Computed properties of Cs2PbGeSb2 (Cm)

This crystal was derived from CsSnSb (P63mc; itself a constructed crystal) by replacing Sn by Ge, then replacing 50% of the Ge by Pb in an ordered pattern.

Structure relaxed by HSE06 in the program VASP. Relaxed separately: r2SCAN (VASP) and the machine-learned potential PET-MAD-S 1.6+D3(BJ).

Computing times, on virtual CPUs of a shared Intel Xeon server
Method | k-points | One run
HSE06 (VASP) | 3×3×3 | 33 min on 16 CPUs
r2SCAN (VASP) | 6×6×6 | 7.9 min on 16 CPUs
revTPSS (VASP) | 6×6×6 | 9.3 min on 6 CPUs
PET-MAD-S 1.6+D3(BJ) | n/a | under 1 s on 1 CPU
One run is the wall time to compute the 12-atom cell from scratch, at fixed geometry with those k-points, plus any analysis of its bands, orbitals and charges, which differs between methods. Semilocal runs correct the energies, forces and stresses of HSE06 (VASP) for a coarse k-mesh, and a single run's time leaves them out.

Spin-orbit coupling is left out of the properties listed below, though the crystal holds Pb and Sb. The HSE06 k-mesh is coarse, which can put its gap about 0.1 eV off.

The crystal is monoclinic (Cm). Its primitive cell in POSCAR format:
Cs2PbGeSb2
1.0
-4.4394 0 0
0 7.6825 -0.0163
-2.2197 -3.8125 -14.0627
Pb Ge Sb Cs
2 2 4 4
Direct
0.1032 0.8898 0.7936
0.855 0.1493 0.29
0.6071 0.3942 0.7858
0.3551 0.6405 0.2898
0.1517 0.1948 0.6966
0.6537 0.6613 0.6927
0.8999 0.7475 0.2002
0.405 0.2838 0.1899
0.0076 0.3388 0.9847
0.4949 0.8339 0.0102
0.7509 0.9086 0.4982
0.2525 0.4209 0.4951

Property | HSE06 | r2SCAN | PET-MAD-S 1.6+D3(BJ)
Band gap (eV) | 0.50 | 0.40 | n/a
Formation energy (eV/atom) | −0.298 | −0.371 | −0.393
Volume per atom (Å³) | 39.99 | 40.20 | 39.18
Bulk modulus (GPa) | n/a | n/a | 22
Harmonic-mean electron mass (m_e) | n/a | 0.968 | n/a

In HSE06 the gap is indirect.

At 0 K, PET-MAD-S 1.6+D3(BJ) finds no imaginary vibration in a supercell of 24 atoms. Its HSE06 energy of mixing from CsGeSb and CsPbSb in the P63mc structure is +16 meV/atom.